Relaxed structures: GaP0.25Sb0.75/In0.875Al0.125P on InP(001)

Each layer is strained to the substrate's lattice, and an alloy is one quasirandom cell.

A superlattice of the two layers (Al3Ga24In21P30Sb18), relaxed in r2SCAN:
96
Lattice="8.3226 0 0 0 8.3226 0 0 0 35.2538" pbc="T T T"
Ga 0.018 4.166 0.646
Ga 0.124 0.007 0.739
Ga 4.135 4.122 0.739
Ga 4.016 0.042 0.84
P 2.031 0.034 2.218
Sb 6.271 0.023 2.224
Sb 6.277 4.133 2.228
Sb 2.038 4.157 2.263
Ga 2.061 6.412 3.616
Ga 1.947 1.948 3.702
Ga 6.245 6.243 3.736
Ga 6.409 2.071 3.823
P 0.038 2.047 5.185
Sb 4.152 2.054 5.169
Sb 4.126 6.272 5.244
Sb 0.024 6.259 5.255
Ga 0.033 3.972 6.627
Ga 0.003 0.174 6.654
Ga 4.141 4.118 6.747
Ga 4.165 0.046 6.789
Sb 2.051 0.083 8.278
Sb 6.277 0.079 8.277
Sb 2.054 4.068 8.285
Sb 6.274 4.077 8.274
Ga 2.051 6.24 9.692
Ga 6.272 6.259 9.726
Ga 6.243 2.049 9.995
Ga 2.076 2.07 9.982
P 0.021 2.045 11.284
P 4.135 2.05 11.266
Sb 0.022 6.271 11.286
Sb 4.14 6.262 11.258
Ga 0.004 4.006 12.606
Ga 4.156 3.984 12.627
Ga 4.026 0.174 12.749
Ga 0.118 0.153 12.761
P 2.072 0.114 14.175
Sb 6.232 0.086 14.207
Sb 2.065 4.111 14.167
Sb 6.258 4.065 14.173
Ga 2.098 6.414 15.476
Ga 6.196 6.228 15.618
Ga 1.975 1.976 15.717
Ga 6.381 2.083 15.874
P 0.052 2.045 17.148
Sb 0.028 6.277 17.052
Sb 4.136 2.14 17.236
Sb 4.104 6.175 17.169
In 0.049 4.062 18.71
In 0.01 0.096 18.784
Al 4.12 4.16 18.893
In 4.16 8.308 18.915
P 6.185 4.148 20.128
P 2.144 4.136 20.224
P 2.048 0.025 20.316
P 6.283 0.019 20.288
In 6.233 2.118 21.713
In 2.061 6.224 21.707
In 6.266 6.209 21.67
In 2.092 2.098 21.787
P 4.175 6.238 23.133
P 4.193 2.087 23.228
P 8.295 2.095 23.219
P 8.313 6.226 23.18
In 4.19 8.289 24.649
In 4.188 4.196 24.651
In 8.298 4.179 24.677
In 8.295 8.302 24.675
P 2.089 4.164 26.076
P 2.097 8.321 26.103
P 6.236 4.269 26.17
P 6.224 8.215 26.198
In 6.221 2.097 27.541
Al 6.225 6.223 27.543
In 2.107 2.101 27.552
In 2.103 6.223 27.553
P 8.214 6.235 28.864
P 8.318 2.085 28.968
P 4.275 6.134 28.951
P 4.172 2.188 29.053
Al 4.197 4.186 30.375
In 8.281 4.191 30.391
In 4.187 8.297 30.352
In 8.296 8.291 30.368
P 2.19 4.197 31.687
P 6.124 4.177 31.811
P 2.088 8.295 31.776
P 6.233 8.312 31.844
In 2.102 2.107 33.162
In 2.123 6.222 33.243
In 6.213 2.074 33.282
In 6.199 6.256 33.327
P 0.042 2.078 34.681
P 4.109 2.059 34.742
P 0.036 6.254 34.702
P 4.122 6.262 34.828
